Relaxed point defects in Hf4Rh3Pt9 (Pm-3m)

Each is one defect in a periodic cell, named by the atoms that it adds and removes. Nearby atoms may have rearranged, and its site needn't be the most stable one. Unless it was free, the lattice is the bulk crystal's, which may come from another functional.

One interstitial B atom (BHf16Pt36Rh12), relaxed in r2SCAN with the lattice free:
65
Lattice="-7.9814 -7.9814 0 0 7.9814 7.9814 15.9627 15.9628 -15.9627" pbc="T T T"
Pt 7.97 9.96 -11.992
Pt 9.966 11.958 -11.989
Pt 11.961 13.953 -11.989
Pt 13.959 15.949 -11.992
Hf 5.986 9.952 -9.982
Pt 7.97 11.962 -9.99
Pt 11.957 15.949 -9.99
Hf 9.92 14 -9.947
Pt 3.976 5.976 -7.998
Rh 5.917 7.968 -7.998
Rh 7.97 10.021 -7.998
Pt 9.962 11.962 -7.998
Rh 7.97 13.965 -7.998
Rh 9.954 15.949 -7.998
Pt 11.957 17.941 -7.998
Pt 13.959 19.943 -7.998
Pt 3.976 7.968 -6.006
Hf 5.986 9.952 -6.013
Pt 7.97 11.962 -6.006
Hf 9.92 14 -6.049
Rh 7.97 15.949 -6.014
Hf 9.92 17.899 -6.049
Pt 11.961 19.94 -6.002
Hf 14.002 21.981 -6.049
Pt -0.011 1.978 -4.004
Pt 1.985 3.977 -4.007
Pt 3.979 5.972 -4.007
Pt 5.978 7.968 -4.004
Pt 3.979 9.964 -4.007
Pt 5.974 11.958 -4.007
Pt 7.97 13.957 -4.011
Pt 9.962 15.949 -4.011
Rh 7.97 15.949 -2.07
Hf -1.961 1.936 -1.966
Pt -0.011 3.974 -2.009
Hf 1.973 5.983 -2.001
Pt 3.983 7.968 -2.009
Pt 3.979 11.958 -2.013
Hf 5.986 13.965 -2.001
Hf 9.955 17.934 -2.001
Pt -3.998 -2.006 -0.016
Rh -1.995 -0.014 -0.016
Rh -0.011 1.97 -0.016
Pt 1.981 3.974 -0.016
Rh -0.011 5.915 -0.016
Rh 2.042 7.968 -0.016
Pt 3.983 9.96 -0.016
Pt 5.978 11.955 -0.016
B 7.97 15.949 -0.016
Hf -1.961 1.936 1.933
Pt -3.998 -0.014 1.976
Pt -0.011 3.974 1.976
Hf 1.973 5.983 1.968
Rh -0.011 7.968 2.037
Hf 1.973 9.952 1.968
Pt 3.979 11.958 1.98
Hf 5.986 13.965 1.968
Pt -4.002 1.983 3.974
Pt -2.007 3.977 3.974
Pt -0.011 5.976 3.978
Pt 1.981 7.968 3.978
Pt -4.002 3.977 5.969
Hf -1.961 6.018 6.016
Rh -0.011 7.968 5.981
Hf 1.938 9.917 6.016
